Relaxed structures: P63/mmc Nb4AlC3(0001) on Cmcm CaAg(010)

9 cells of Nb4AlC3(0001) on 4 of CaAg(010), with [2-1-10] along [20-1]; the film is strained by −0.2% and −2.3% in the plane and +1.1% along its normal. The learned potential PET-MAD placed the film on the substrate, for up to three pairs of terminations. DFT then relaxed up to 6 Å on each side of the interface, with the rest of the substrate held and the rest of the film rigid, and the same atoms of each slab alone.

The interface (24 Ag, 9 Al, 27 C, 24 Ca and 36 Nb atoms), relaxed in r2SCAN+rVV10:
120
Lattice="7.9589 4.6953 0 -7.9589 4.6953 0 0 0 40.32" pbc="T T F"
Ca 0.002 1.175 6.774
Ca -3.978 5.87 6.774
Ca 0.002 5.87 6.774
Ca 3.981 5.87 6.774
Ag -5.971 3.523 7.549
Ag -1.992 3.523 7.549
Ag 1.988 3.523 7.549
Ag 5.967 3.523 7.549
Ag -1.99 1.174 9.167
Ag 1.99 1.174 9.167
Ag -1.99 5.869 9.167
Ag 1.99 5.869 9.167
Ca -3.983 3.521 9.93
Ca -0.003 3.521 9.93
Ca 3.976 3.521 9.93
Ca -0.003 8.216 9.93
Ca -1.99 1.174 12.337
Ca 1.99 1.174 12.337
Ca -1.99 5.869 12.337
Ca 1.99 5.869 12.337
Ag -3.979 3.522 13.113
Ag 0 3.522 13.113
Ag 3.979 3.522 13.113
Ag 0 8.217 13.113
Ag 0 1.174 14.762
Ag -3.979 5.869 14.762
Ag 0 5.869 14.762
Ag 3.979 5.869 14.762
Ca -5.969 3.521 15.537
Ca -1.99 3.522 15.537
Ca 1.99 3.522 15.537
Ca 5.969 3.522 15.537
Ca 3.987 5.87 17.937
Ca -0.002 1.175 18.042
Ca -3.976 5.87 18.015
Ca 0.005 5.87 18.052
Ag -5.955 3.515 18.623
Ag -1.995 3.517 18.638
Ag 2.004 3.528 18.627
Ag 5.964 3.525 18.641
Ca -3.983 3.253 20.837
Ca 3.977 3.803 20.839
Ca 0.014 3.507 20.869
Ca 0.02 8.241 20.869
Ag -5.498 5.88 20.994
Ag -2.451 5.878 21.002
Ag -1.821 1.177 21.095
Ag 1.827 5.872 21.107
Nb 1.295 1.169 23.624
Nb -1.3 5.865 23.64
Nb 3.97 5.866 23.64
Nb -1.371 2.736 23.664
Nb 3.976 2.698 23.686
Nb -3.983 4.337 23.687
Nb 1.342 4.307 23.671
Nb 6.588 4.299 23.664
Nb 1.341 7.423 23.671
C -0.471 1.17 24.808
C -3.121 2.74 24.834
C 2.189 2.719 24.819
C -5.77 4.316 24.819
C -0.449 4.298 24.827
C 4.837 4.295 24.834
C -3.081 5.865 24.833
C 2.202 5.865 24.832
C -0.45 7.432 24.826
Nb 0.419 2.731 26.135
Nb -2.229 4.303 26.145
Nb 3.072 4.299 26.143
Nb -4.892 5.865 26.148
Nb 0.423 5.865 26.149
Nb 5.724 5.865 26.144
Nb -2.229 7.427 26.145
Nb 3.072 7.431 26.143
Nb 0.419 8.998 26.134
C 1.298 1.17 27.497
C -1.356 2.731 27.497
C 3.953 2.733 27.499
C -4.006 4.302 27.499
C 1.297 4.298 27.498
C 6.603 4.304 27.497
C -1.353 5.865 27.499
C 3.947 5.865 27.497
C 1.297 7.432 27.498
Nb -0.482 1.17 28.831
Nb -3.135 2.735 28.831
Nb 2.171 2.735 28.831
Nb -5.788 4.3 28.831
Nb -0.482 4.3 28.831
Nb 4.824 4.3 28.831
Nb -3.135 5.865 28.831
Nb 2.171 5.865 28.831
Nb -0.482 7.43 28.831
C 0.395 2.735 30.14
C -2.258 4.3 30.14
C 3.048 4.3 30.14
C -4.911 5.865 30.14
C 0.395 5.865 30.14
C 5.701 5.865 30.14
C -2.258 7.43 30.14
C 3.048 7.43 30.14
C 0.395 8.995 30.14
Nb 1.272 1.17 31.331
Nb -1.381 2.736 31.331
Nb 3.925 2.736 31.331
Nb -4.034 4.301 31.331
Nb 1.272 4.301 31.331
Nb 6.578 4.301 31.331
Nb -1.381 5.866 31.331
Nb 3.925 5.866 31.331
Nb 1.272 7.431 31.331
Al -0.494 1.171 33.557
Al -3.147 2.736 33.557
Al 2.159 2.736 33.557
Al -5.8 4.301 33.557
Al -0.494 4.301 33.557
Al 4.812 4.301 33.557
Al -3.147 5.866 33.557
Al 2.159 5.866 33.557
Al -0.494 7.431 33.557

The strained slab of P63/mmc Nb4AlC3(0001) alone (9 Al, 27 C and 36 Nb atoms), relaxed in r2SCAN+rVV10:
72
Lattice="7.9589 4.6953 0 -7.9589 4.6953 0 0 0 23.04" pbc="T T F"
Nb 1.32 1.171 6.594
Nb -1.333 2.736 6.594
Nb 3.973 2.736 6.594
Nb -3.986 4.301 6.594
Nb 1.32 4.301 6.594
Nb 6.625 4.301 6.594
Nb -1.333 5.866 6.594
Nb 3.973 5.866 6.594
Nb 1.32 7.431 6.594
C -0.454 1.171 7.736
C -3.107 2.736 7.736
C 2.199 2.736 7.736
C -5.76 4.301 7.736
C -0.454 4.301 7.736
C 4.852 4.301 7.736
C -3.107 5.866 7.736
C 2.199 5.866 7.736
C -0.454 7.431 7.736
Nb 0.427 2.736 9.06
Nb -2.226 4.301 9.06
Nb 3.08 4.301 9.06
Nb -4.879 5.866 9.06
Nb 0.427 5.866 9.06
Nb 5.733 5.866 9.06
Nb -2.226 7.431 9.06
Nb 3.08 7.431 9.06
Nb 0.427 8.996 9.06
C 1.301 1.171 10.417
C -1.352 2.736 10.417
C 3.954 2.736 10.417
C -4.005 4.301 10.417
C 1.301 4.301 10.417
C 6.607 4.301 10.417
C -1.352 5.866 10.417
C 3.954 5.866 10.417
C 1.301 7.431 10.417
Nb -0.479 1.171 11.748
Nb -3.132 2.736 11.748
Nb 2.174 2.736 11.748
Nb -5.785 4.301 11.748
Nb -0.479 4.301 11.748
Nb 4.827 4.301 11.748
Nb -3.132 5.866 11.748
Nb 2.174 5.866 11.748
Nb -0.479 7.431 11.748
C 0.398 2.736 13.057
C -2.255 4.301 13.057
C 3.051 4.301 13.057
C -4.908 5.866 13.057
C 0.398 5.866 13.057
C 5.704 5.866 13.057
C -2.255 7.431 13.057
C 3.051 7.431 13.057
C 0.398 8.996 13.057
Nb 1.276 1.172 14.249
Nb -1.378 2.737 14.249
Nb 3.928 2.737 14.249
Nb -4.03 4.302 14.249
Nb 1.276 4.302 14.249
Nb 6.581 4.302 14.249
Nb -1.378 5.867 14.249
Nb 3.928 5.867 14.249
Nb 1.276 7.432 14.249
Al -0.49 1.172 16.474
Al -3.143 2.737 16.474
Al 2.163 2.737 16.474
Al -5.796 4.302 16.474
Al -0.49 4.302 16.474
Al 4.816 4.302 16.474
Al -3.143 5.867 16.474
Al 2.163 5.867 16.474
Al -0.49 7.432 16.474

The interface (24 Ag, 9 Al, 27 C, 24 Ca and 36 Nb atoms), relaxed in r2SCAN+rVV10:
120
Lattice="7.9589 4.6953 0 -7.9589 4.6953 0 0 0 40.32" pbc="T T F"
Ca 0.002 1.175 6.933
Ca -3.978 5.87 6.933
Ca 0.002 5.87 6.933
Ca 3.981 5.87 6.933
Ag -5.971 3.523 7.707
Ag -1.992 3.523 7.707
Ag 1.988 3.523 7.707
Ag 5.967 3.523 7.707
Ag -1.99 1.174 9.325
Ag 1.99 1.174 9.325
Ag -1.99 5.869 9.325
Ag 1.99 5.869 9.325
Ca -3.983 3.521 10.089
Ca -0.003 3.521 10.089
Ca 3.976 3.521 10.089
Ca -0.003 8.216 10.089
Ca -1.99 1.174 12.496
Ca 1.99 1.174 12.496
Ca -1.99 5.869 12.496
Ca 1.99 5.869 12.496
Ag -3.979 3.522 13.271
Ag 0 3.522 13.271
Ag 3.979 3.522 13.271
Ag 0 8.217 13.271
Ag 0 1.174 14.92
Ag -3.979 5.869 14.92
Ag 0 5.869 14.92
Ag 3.979 5.869 14.92
Ca -5.969 3.521 15.696
Ca -1.99 3.522 15.696
Ca 1.99 3.522 15.696
Ca 5.969 3.522 15.696
Ca -0.034 1.153 18.178
Ca -4.062 5.903 18.173
Ca -0.004 5.913 18.171
Ca 3.951 5.863 18.195
Ag -2.051 3.569 18.692
Ag 1.871 3.549 18.799
Ag -5.898 3.532 18.866
Ag 5.897 3.543 18.866
Ag -2.054 5.96 20.746
Ca -0.216 3.44 20.989
Ca 3.797 3.524 21.026
Ca 0.018 8.252 21
Ca -3.831 3.477 21.089
Ag 1.905 5.833 21.113
Ag 5.861 5.66 21.203
Ag -5.868 5.762 21.23
Al 0.419 0.996 23.354
Al -1.927 5.359 23.402
Al -2 2.308 23.511
Al 1.234 3.742 23.515
Al -5.553 3.876 23.521
Al 5.942 3.903 23.461
Al 3.475 5.602 23.481
Al -4.532 6.516 23.525
Al 0.673 6.501 23.451
Nb -0.155 2.277 25.75
Nb -2.847 3.827 25.723
Nb -2.8 6.935 25.743
Nb -0.127 8.505 25.68
Nb 2.543 3.817 25.793
Nb -0.157 5.346 25.76
Nb -5.502 5.394 25.814
Nb 5.155 5.393 25.775
Nb 2.474 6.927 25.782
C -1.016 0.682 26.94
C -1.022 6.943 26.934
C -3.696 2.26 26.965
C 1.608 2.27 26.984
C -6.358 3.807 26.982
C -1.076 3.81 26.951
C 4.301 3.81 26.976
C -3.699 5.386 26.963
C 1.614 5.367 26.977
Nb 0.73 0.687 28.27
Nb -1.916 2.252 28.262
Nb 3.402 2.252 28.279
Nb -4.565 3.814 28.274
Nb 0.735 3.816 28.275
Nb 6.062 3.811 28.254
Nb -1.918 5.382 28.258
Nb 3.4 5.383 28.28
Nb 0.735 6.939 28.265
C -0.14 2.251 29.619
C -2.793 3.816 29.619
C 2.513 3.816 29.619
C -5.446 5.381 29.619
C -0.14 5.381 29.619
C 5.166 5.381 29.619
C -2.793 6.946 29.619
C 2.513 6.946 29.619
C -0.14 8.511 29.619
Nb -1.014 0.689 30.928
Nb -3.667 2.254 30.928
Nb 1.639 2.254 30.928
Nb -6.32 3.819 30.928
Nb -1.014 3.819 30.928
Nb 4.292 3.819 30.928
Nb -3.667 5.384 30.928
Nb 1.639 5.384 30.928
Nb -1.014 6.949 30.928
C 0.757 0.685 32.318
C -1.896 2.25 32.318
C 3.41 2.25 32.318
C -4.549 3.815 32.318
C 0.757 3.815 32.318
C 6.063 3.815 32.318
C -1.896 5.38 32.318
C 3.41 5.38 32.318
C 0.757 6.946 32.318
Nb -0.12 2.251 33.439
Nb -2.773 3.816 33.439
Nb 2.533 3.816 33.439
Nb -5.426 5.381 33.439
Nb -0.12 5.381 33.439
Nb 5.186 5.381 33.439
Nb -2.773 6.946 33.439
Nb 2.533 6.946 33.439
Nb -0.12 8.511 33.439

The strained slab of P63/mmc Nb4AlC3(0001) alone (9 Al, 27 C and 36 Nb atoms), relaxed in r2SCAN+rVV10:
72
Lattice="7.9589 4.6953 0 -7.9589 4.6953 0 0 0 23.04" pbc="T T F"
Al 0.67 0.693 6.542
Al -1.982 2.257 6.542
Al 3.324 2.259 6.542
Al -4.636 3.823 6.542
Al 0.67 3.822 6.543
Al 5.976 3.823 6.542
Al -1.982 5.388 6.542
Al 3.324 5.387 6.542
Al 0.671 6.953 6.542
Nb -0.211 2.257 8.794
Nb -2.864 3.822 8.793
Nb 2.442 3.822 8.794
Nb -5.517 5.388 8.793
Nb -0.211 5.388 8.793
Nb 5.095 5.388 8.794
Nb -2.864 6.953 8.793
Nb 2.442 6.953 8.793
Nb -0.211 8.518 8.793
C -1.092 0.692 10.008
C -3.745 2.258 10.008
C 1.561 2.257 10.008
C -6.398 3.823 10.008
C -1.092 3.823 10.008
C 4.214 3.823 10.008
C -3.745 5.388 10.008
C 1.561 5.388 10.008
C -1.092 6.953 10.008
Nb 0.679 0.692 11.31
Nb -1.974 2.258 11.31
Nb 3.332 2.257 11.31
Nb -4.627 3.823 11.31
Nb 0.679 3.822 11.31
Nb 5.985 3.822 11.31
Nb -1.974 5.387 11.31
Nb 3.332 5.388 11.31
Nb 0.679 6.953 11.31
C -0.193 2.258 12.656
C -2.846 3.823 12.656
C 2.46 3.823 12.656
C -5.499 5.388 12.656
C -0.193 5.388 12.656
C 5.113 5.388 12.656
C -2.846 6.953 12.656
C 2.46 6.953 12.656
C -0.193 8.518 12.656
Nb -1.067 0.696 13.965
Nb -3.72 2.261 13.965
Nb 1.586 2.261 13.965
Nb -6.373 3.826 13.965
Nb -1.067 3.826 13.965
Nb 4.239 3.826 13.965
Nb -3.72 5.391 13.965
Nb 1.586 5.391 13.965
Nb -1.067 6.956 13.965
C 0.704 0.692 15.355
C -1.949 2.257 15.355
C 3.357 2.257 15.355
C -4.602 3.822 15.355
C 0.704 3.822 15.355
C 6.01 3.822 15.355
C -1.949 5.387 15.355
C 3.357 5.387 15.355
C 0.704 6.952 15.355
Nb -0.173 2.258 16.476
Nb -2.826 3.823 16.476
Nb 2.48 3.823 16.476
Nb -5.479 5.388 16.476
Nb -0.173 5.388 16.476
Nb 5.133 5.388 16.476
Nb -2.826 6.953 16.476
Nb 2.48 6.953 16.476
Nb -0.173 8.518 16.476
